Relaxed structures from a DFT study of Mo(NH)(PF3) adsorbed on Mo/N-terminated β-Mo2N(001)

They can include metastable forms and reference structures, such as a clean host or a free molecule. Learned potentials proposed many of the starting structures, and made any amorphous part.

A slab (F3HMo73N37P), relaxed in rev-vdW-DF2 with the first 72 atoms held:
115
Lattice="12.0037 0 0 -3.0009 9.0027 0 0 0 27.5" pbc="T T F"
Mo 1.511 1.5 6
Mo 7.512 1.5 6
Mo -1.49 4.501 6
Mo 4.511 4.501 6
Mo 1.51 7.502 6
Mo 7.512 7.502 6
N 0.01 0 6.094
N 6.012 0 6.094
N 3.011 3.001 6.094
N 9.013 3.001 6.094
N 0.01 6.002 6.094
N 6.012 6.002 6.094
Mo 4.511 1.5 6.189
Mo 10.513 1.5 6.189
Mo 1.511 4.501 6.189
Mo 7.512 4.501 6.189
Mo -1.49 7.502 6.189
Mo 4.511 7.502 6.189
Mo 3.011 0 7.997
Mo 9.013 0 7.997
Mo 0.01 3.001 7.997
Mo 6.012 3.001 7.997
Mo 3.011 6.002 7.997
Mo 9.013 6.002 7.997
N 1.511 1.5 8.091
N 7.512 1.5 8.091
N -1.49 4.501 8.091
N 4.511 4.501 8.091
N 1.51 7.502 8.091
N 7.512 7.502 8.091
Mo 0.01 0 8.185
Mo 6.012 0 8.185
Mo 3.011 3.001 8.185
Mo 9.013 3.001 8.185
Mo 0.01 6.002 8.185
Mo 6.012 6.002 8.185
Mo 4.511 1.5 9.993
Mo 10.513 1.5 9.993
Mo 1.511 4.501 9.993
Mo 7.512 4.501 9.993
Mo -1.49 7.502 9.993
Mo 4.511 7.502 9.993
N 3.011 0 10.088
N 9.013 0 10.088
N 0.01 3.001 10.088
N 6.012 3.001 10.088
N 3.011 6.002 10.088
N 9.013 6.002 10.088
Mo 1.511 1.5 10.182
Mo 7.512 1.5 10.182
Mo -1.49 4.501 10.182
Mo 4.511 4.501 10.182
Mo 1.51 7.502 10.182
Mo 7.512 7.502 10.182
Mo 0.01 0 11.99
Mo 6.012 0 11.99
Mo 3.011 3.001 11.99
Mo 9.013 3.001 11.99
Mo 0.01 6.002 11.99
Mo 6.012 6.002 11.99
N 4.511 1.5 12.084
N 10.513 1.5 12.084
N 1.511 4.501 12.084
N 7.512 4.501 12.084
N -1.49 7.502 12.084
N 4.511 7.502 12.084
Mo 3.011 0 12.178
Mo 9.013 0 12.178
Mo 0.01 3.001 12.178
Mo 6.012 3.001 12.178
Mo 3.011 6.002 12.178
Mo 9.013 6.002 12.178
Mo -1.498 4.525 13.851
N 5.997 6.002 14.043
Mo 7.456 7.542 13.993
N 6.009 0.011 14.063
N 3.018 2.964 14.071
N 8.998 3.013 14.073
N 0.02 5.965 14.081
Mo 1.481 7.537 14.119
N -2.989 8.982 14.1
Mo 1.534 1.411 14.232
Mo 7.51 1.538 14.197
Mo 10.488 1.47 14.241
Mo 1.546 4.519 14.241
Mo 4.536 4.489 14.174
Mo -1.505 7.459 14.223
Mo 4.538 1.53 14.274
Mo 7.462 4.443 14.255
Mo 4.522 7.523 14.269
N 10.496 4.451 15.844
Mo -0.099 2.951 15.988
Mo 6.014 2.997 16.005
Mo 5.987 5.939 16.039
Mo 3.025 5.97 15.961
Mo 8.961 6.043 16.046
Mo 6.025 8.98 15.965
Mo 9.023 2.89 16.123
Mo 2.952 3.063 16.055
Mo 0.099 6.114 16.131
N 7.457 7.513 16.102
Mo 3.058 8.983 16.052
Mo 0.152 0.005 16.195
Mo 0.009 8.99 16.186
N 1.631 7.494 16.283
N 7.47 1.47 16.396
N 1.538 1.581 16.383
N 4.509 4.47 16.373
N 10.535 2.876 17.659
P -1.481 7.385 17.661
Mo -1.577 4.947 17.76
F 3.725 0.592 17.921
F 11.39 0.296 17.997
H 10.679 2.093 18.314
F -1.41 8.044 19.154

A slab (F3HMo73N37P), relaxed in rev-vdW-DF2 with the first 72 atoms held:
115
Lattice="12.0037 0 0 -3.0009 9.0027 0 0 0 27.5" pbc="T T F"
Mo 1.511 1.5 6
Mo 7.512 1.5 6
Mo -1.49 4.501 6
Mo 4.511 4.501 6
Mo 1.51 7.502 6
Mo 7.512 7.502 6
N 0.01 0 6.094
N 6.012 0 6.094
N 3.011 3.001 6.094
N 9.013 3.001 6.094
N 0.01 6.002 6.094
N 6.012 6.002 6.094
Mo 4.511 1.5 6.189
Mo 10.513 1.5 6.189
Mo 1.511 4.501 6.189
Mo 7.512 4.501 6.189
Mo -1.49 7.502 6.189
Mo 4.511 7.502 6.189
Mo 3.011 0 7.997
Mo 9.013 0 7.997
Mo 0.01 3.001 7.997
Mo 6.012 3.001 7.997
Mo 3.011 6.002 7.997
Mo 9.013 6.002 7.997
N 1.511 1.5 8.091
N 7.512 1.5 8.091
N -1.49 4.501 8.091
N 4.511 4.501 8.091
N 1.51 7.502 8.091
N 7.512 7.502 8.091
Mo 0.01 0 8.185
Mo 6.012 0 8.185
Mo 3.011 3.001 8.185
Mo 9.013 3.001 8.185
Mo 0.01 6.002 8.185
Mo 6.012 6.002 8.185
Mo 4.511 1.5 9.993
Mo 10.513 1.5 9.993
Mo 1.511 4.501 9.993
Mo 7.512 4.501 9.993
Mo -1.49 7.502 9.993
Mo 4.511 7.502 9.993
N 3.011 0 10.088
N 9.013 0 10.088
N 0.01 3.001 10.088
N 6.012 3.001 10.088
N 3.011 6.002 10.088
N 9.013 6.002 10.088
Mo 1.511 1.5 10.182
Mo 7.512 1.5 10.182
Mo -1.49 4.501 10.182
Mo 4.511 4.501 10.182
Mo 1.51 7.502 10.182
Mo 7.512 7.502 10.182
Mo 0.01 0 11.99
Mo 6.012 0 11.99
Mo 3.011 3.001 11.99
Mo 9.013 3.001 11.99
Mo 0.01 6.002 11.99
Mo 6.012 6.002 11.99
N 4.511 1.5 12.084
N 10.513 1.5 12.084
N 1.511 4.501 12.084
N 7.512 4.501 12.084
N -1.49 7.502 12.084
N 4.511 7.502 12.084
Mo 3.011 0 12.178
Mo 9.013 0 12.178
Mo 0.01 3.001 12.178
Mo 6.012 3.001 12.178
Mo 3.011 6.002 12.178
Mo 9.013 6.002 12.178
Mo 1.518 1.471 13.88
N 0.005 6.008 14.025
N -0.003 0.022 14.073
N 6.017 0.004 14.053
N 3.004 2.99 14.084
N 9.005 3.021 14.068
N 6 5.991 14.066
Mo 1.559 7.453 14.083
Mo 7.521 7.49 14.134
Mo 7.507 1.509 14.172
Mo -1.507 4.539 14.17
Mo 4.5 4.467 14.196
Mo -1.526 7.492 14.247
Mo 10.488 1.483 14.262
Mo 4.539 1.552 14.26
Mo 1.515 4.532 14.259
Mo 7.5 4.498 14.278
Mo 4.498 7.499 14.264
N 1.513 1.533 15.882
Mo 9.017 0.024 15.976
Mo 6.002 0.057 16.043
Mo 6.011 3.008 16.003
Mo 0.094 3.071 16.025
Mo 3.029 6.019 15.99
Mo 9.026 6.043 16.015
Mo 0.025 8.974 16.047
Mo 9.04 2.976 16.056
Mo 3.002 3.108 16.137
Mo 5.976 6.024 16.056
Mo -0.036 6.078 16.062
Mo 8.943 8.942 16.136
N 1.57 7.488 16.239
N -1.51 4.529 16.309
N 7.446 7.501 16.323
N 7.516 1.517 16.357
N 4.558 4.533 16.4
N 1.494 3.082 17.719
Mo 1.572 1.016 17.844
F -0.262 6.47 18.283
F 9.391 6.521 18.276
P -1.438 7.767 18.373
H 1.421 3.773 18.475
F -1.429 7.622 19.99

A slab (F3HMo73N37P), relaxed in rev-vdW-DF2 with the first 72 atoms held:
115
Lattice="12.0037 0 0 -3.0009 9.0027 0 0 0 27.5" pbc="T T F"
Mo 1.511 1.5 6
Mo 7.512 1.5 6
Mo -1.49 4.501 6
Mo 4.511 4.501 6
Mo 1.51 7.502 6
Mo 7.512 7.502 6
N 0.01 0 6.094
N 6.012 0 6.094
N 3.011 3.001 6.094
N 9.013 3.001 6.094
N 0.01 6.002 6.094
N 6.012 6.002 6.094
Mo 4.511 1.5 6.189
Mo 10.513 1.5 6.189
Mo 1.511 4.501 6.189
Mo 7.512 4.501 6.189
Mo -1.49 7.502 6.189
Mo 4.511 7.502 6.189
Mo 3.011 0 7.997
Mo 9.013 0 7.997
Mo 0.01 3.001 7.997
Mo 6.012 3.001 7.997
Mo 3.011 6.002 7.997
Mo 9.013 6.002 7.997
N 1.511 1.5 8.091
N 7.512 1.5 8.091
N -1.49 4.501 8.091
N 4.511 4.501 8.091
N 1.51 7.502 8.091
N 7.512 7.502 8.091
Mo 0.01 0 8.185
Mo 6.012 0 8.185
Mo 3.011 3.001 8.185
Mo 9.013 3.001 8.185
Mo 0.01 6.002 8.185
Mo 6.012 6.002 8.185
Mo 4.511 1.5 9.993
Mo 10.513 1.5 9.993
Mo 1.511 4.501 9.993
Mo 7.512 4.501 9.993
Mo -1.49 7.502 9.993
Mo 4.511 7.502 9.993
N 3.011 0 10.088
N 9.013 0 10.088
N 0.01 3.001 10.088
N 6.012 3.001 10.088
N 3.011 6.002 10.088
N 9.013 6.002 10.088
Mo 1.511 1.5 10.182
Mo 7.512 1.5 10.182
Mo -1.49 4.501 10.182
Mo 4.511 4.501 10.182
Mo 1.51 7.502 10.182
Mo 7.512 7.502 10.182
Mo 0.01 0 11.99
Mo 6.012 0 11.99
Mo 3.011 3.001 11.99
Mo 9.013 3.001 11.99
Mo 0.01 6.002 11.99
Mo 6.012 6.002 11.99
N 4.511 1.5 12.084
N 10.513 1.5 12.084
N 1.511 4.501 12.084
N 7.512 4.501 12.084
N -1.49 7.502 12.084
N 4.511 7.502 12.084
Mo 3.011 0 12.178
Mo 9.013 0 12.178
Mo 0.01 3.001 12.178
Mo 6.012 3.001 12.178
Mo 3.011 6.002 12.178
Mo 9.013 6.002 12.178
N 9.001 2.996 14.045
N 0.013 5.999 14.04
N 5.99 6.031 14.049
N -2.979 8.995 14.047
N 6.007 0.007 14.071
Mo 1.55 1.409 14.12
N 3.016 3.005 14.052
Mo -1.485 4.483 14.114
Mo 7.505 7.533 14.122
Mo 7.56 1.461 14.184
Mo 10.462 1.472 14.239
Mo 4.512 4.514 14.16
Mo 1.594 4.594 14.216
Mo 7.512 4.562 14.225
Mo 1.508 7.479 14.168
Mo 4.48 1.484 14.259
Mo -1.484 7.508 14.281
Mo 4.48 7.492 14.263
Mo 0.106 3.023 15.936
Mo 3.042 0.009 15.997
Mo 2.988 3.013 16.042
Mo 5.986 3.018 15.973
Mo 5.984 5.95 16.045
Mo 3.042 6.021 15.985
Mo 9.021 5.968 15.966
Mo 5.984 0.013 16.062
Mo 9.15 0.074 16.116
Mo 11.887 0.087 16.138
Mo 8.768 3.018 16.087
Mo 0.005 5.995 16.071
N 10.493 4.477 16.231
N 7.509 7.396 16.206
N 1.579 1.447 16.282
N 1.523 7.473 16.332
N 7.408 1.462 16.37
N 4.48 4.485 16.353
Mo 10.621 2.398 17.689
N 10.608 0.458 17.853
F 0.064 5.511 18.407
H 7.508 8.763 18.598
P -0.167 3.946 18.969
F 1.362 3.694 19.336
F -0.58 4.46 20.423

A slab (F3HMo73N37P), relaxed in rev-vdW-DF2 with the first 72 atoms held:
115
Lattice="12.0037 0 0 -3.0009 9.0027 0 0 0 27.5" pbc="T T F"
Mo 1.511 1.5 6
Mo 7.512 1.5 6
Mo -1.49 4.501 6
Mo 4.511 4.501 6
Mo 1.51 7.502 6
Mo 7.512 7.502 6
N 0.01 0 6.094
N 6.012 0 6.094
N 3.011 3.001 6.094
N 9.013 3.001 6.094
N 0.01 6.002 6.094
N 6.012 6.002 6.094
Mo 4.511 1.5 6.189
Mo 10.513 1.5 6.189
Mo 1.511 4.501 6.189
Mo 7.512 4.501 6.189
Mo -1.49 7.502 6.189
Mo 4.511 7.502 6.189
Mo 3.011 0 7.997
Mo 9.013 0 7.997
Mo 0.01 3.001 7.997
Mo 6.012 3.001 7.997
Mo 3.011 6.002 7.997
Mo 9.013 6.002 7.997
N 1.511 1.5 8.091
N 7.512 1.5 8.091
N -1.49 4.501 8.091
N 4.511 4.501 8.091
N 1.51 7.502 8.091
N 7.512 7.502 8.091
Mo 0.01 0 8.185
Mo 6.012 0 8.185
Mo 3.011 3.001 8.185
Mo 9.013 3.001 8.185
Mo 0.01 6.002 8.185
Mo 6.012 6.002 8.185
Mo 4.511 1.5 9.993
Mo 10.513 1.5 9.993
Mo 1.511 4.501 9.993
Mo 7.512 4.501 9.993
Mo -1.49 7.502 9.993
Mo 4.511 7.502 9.993
N 3.011 0 10.088
N 9.013 0 10.088
N 0.01 3.001 10.088
N 6.012 3.001 10.088
N 3.011 6.002 10.088
N 9.013 6.002 10.088
Mo 1.511 1.5 10.182
Mo 7.512 1.5 10.182
Mo -1.49 4.501 10.182
Mo 4.511 4.501 10.182
Mo 1.51 7.502 10.182
Mo 7.512 7.502 10.182
Mo 0.01 0 11.99
Mo 6.012 0 11.99
Mo 3.011 3.001 11.99
Mo 9.013 3.001 11.99
Mo 0.01 6.002 11.99
Mo 6.012 6.002 11.99
N 4.511 1.5 12.084
N 10.513 1.5 12.084
N 1.511 4.501 12.084
N 7.512 4.501 12.084
N -1.49 7.502 12.084
N 4.511 7.502 12.084
Mo 3.011 0 12.178
Mo 9.013 0 12.178
Mo 0.01 3.001 12.178
Mo 6.012 3.001 12.178
Mo 3.011 6.002 12.178
Mo 9.013 6.002 12.178
Mo 7.516 1.508 13.876
N 6.02 5.992 14.024
N 6.021 0.007 14.097
N 3.006 3.002 14.051
N 9.025 2.982 14.085
Mo -1.487 4.506 14.132
Mo 4.458 4.556 14.088
N 0.027 6.013 14.063
N -2.984 8.99 14.069
Mo 1.515 1.494 14.174
Mo 1.526 7.528 14.199
Mo 7.531 7.465 14.163
Mo 4.476 1.441 14.256
Mo 10.539 1.542 14.267
Mo 1.522 4.503 14.266
Mo 7.563 4.521 14.261
Mo -1.483 7.503 14.277
Mo 4.513 7.462 14.254
N 7.494 1.466 15.866
Mo 3.023 2.942 16.041
Mo -0.006 2.985 15.988
Mo 5.979 3.014 16.003
Mo 3.001 5.989 15.993
Mo 9.04 5.996 15.987
Mo 5.945 8.937 16.001
Mo 0.017 8.996 16.006
Mo 11.989 0.015 16.057
Mo 6.072 5.933 16.054
Mo 0.028 5.977 16.056
Mo 9.045 3.055 16.169
N 4.46 4.519 16.233
Mo 3.045 8.9 16.151
N 1.502 1.488 16.35
N -1.459 4.504 16.343
N 7.542 7.465 16.311
N 1.464 7.468 16.391
N 4.637 8.851 17.69
Mo 7.413 1.895 17.864
F 6.406 5.518 18.237
H 4.756 8.131 18.413
P 6.487 3.84 18.719
F 4.957 3.894 19.207
F 7.079 4.326 20.143

A slab (F3HMo73N37P), relaxed in rev-vdW-DF2 with the first 72 atoms held:
115
Lattice="12.0037 0 0 -3.0009 9.0027 0 0 0 27.5" pbc="T T F"
Mo 1.511 1.5 6
Mo 7.512 1.5 6
Mo -1.49 4.501 6
Mo 4.511 4.501 6
Mo 1.51 7.502 6
Mo 7.512 7.502 6
N 0.01 0 6.094
N 6.012 0 6.094
N 3.011 3.001 6.094
N 9.013 3.001 6.094
N 0.01 6.002 6.094
N 6.012 6.002 6.094
Mo 4.511 1.5 6.189
Mo 10.513 1.5 6.189
Mo 1.511 4.501 6.189
Mo 7.512 4.501 6.189
Mo -1.49 7.502 6.189
Mo 4.511 7.502 6.189
Mo 3.011 0 7.997
Mo 9.013 0 7.997
Mo 0.01 3.001 7.997
Mo 6.012 3.001 7.997
Mo 3.011 6.002 7.997
Mo 9.013 6.002 7.997
N 1.511 1.5 8.091
N 7.512 1.5 8.091
N -1.49 4.501 8.091
N 4.511 4.501 8.091
N 1.51 7.502 8.091
N 7.512 7.502 8.091
Mo 0.01 0 8.185
Mo 6.012 0 8.185
Mo 3.011 3.001 8.185
Mo 9.013 3.001 8.185
Mo 0.01 6.002 8.185
Mo 6.012 6.002 8.185
Mo 4.511 1.5 9.993
Mo 10.513 1.5 9.993
Mo 1.511 4.501 9.993
Mo 7.512 4.501 9.993
Mo -1.49 7.502 9.993
Mo 4.511 7.502 9.993
N 3.011 0 10.088
N 9.013 0 10.088
N 0.01 3.001 10.088
N 6.012 3.001 10.088
N 3.011 6.002 10.088
N 9.013 6.002 10.088
Mo 1.511 1.5 10.182
Mo 7.512 1.5 10.182
Mo -1.49 4.501 10.182
Mo 4.511 4.501 10.182
Mo 1.51 7.502 10.182
Mo 7.512 7.502 10.182
Mo 0.01 0 11.99
Mo 6.012 0 11.99
Mo 3.011 3.001 11.99
Mo 9.013 3.001 11.99
Mo 0.01 6.002 11.99
Mo 6.012 6.002 11.99
N 4.511 1.5 12.084
N 10.513 1.5 12.084
N 1.511 4.501 12.084
N 7.512 4.501 12.084
N -1.49 7.502 12.084
N 4.511 7.502 12.084
Mo 3.011 0 12.178
Mo 9.013 0 12.178
Mo 0.01 3.001 12.178
Mo 6.012 3.001 12.178
Mo 3.011 6.002 12.178
Mo 9.013 6.002 12.178
N 0.002 0.008 14.039
N 3.015 3.013 14.044
N -0.015 6.015 14.049
N 3.015 8.996 14.044
Mo 1.519 1.504 14.115
Mo 7.507 1.495 14.132
N 9.005 3 14.056
N 6.015 5.995 14.07
Mo 1.576 7.484 14.112
Mo 4.538 1.549 14.235
Mo 4.563 4.449 14.181
Mo 1.464 4.517 14.223
Mo 10.502 4.492 14.163
Mo -1.585 7.431 14.219
Mo 7.537 7.499 14.169
Mo 10.502 1.484 14.276
Mo 7.527 4.523 14.266
Mo 4.504 7.521 14.266
Mo 0.02 3.002 15.975
Mo -0.006 6.007 16.039
Mo 2.99 6.018 15.991
Mo 8.997 5.976 15.982
Mo -0.02 8.927 15.956
Mo 6.015 8.959 15.989
Mo 0.009 0.002 16.072
Mo 5.931 0.136 16.138
Mo 5.943 2.858 16.11
Mo 9.057 3.035 16.052
Mo 3.012 3.231 16.082
Mo 5.983 6.036 16.062
N 1.504 1.544 16.227
N 7.632 1.491 16.222
N -1.475 4.527 16.35
N 1.537 7.447 16.277
N 7.535 7.484 16.335
N 4.569 4.582 16.374
Mo 3.611 1.399 17.715
N 5.551 1.396 17.857
F -2.523 8.966 18.424
H 6.25 1.501 18.601
P 2.041 0.186 18.978
F -0.705 7.657 19.331
F 1.541 0.585 20.441
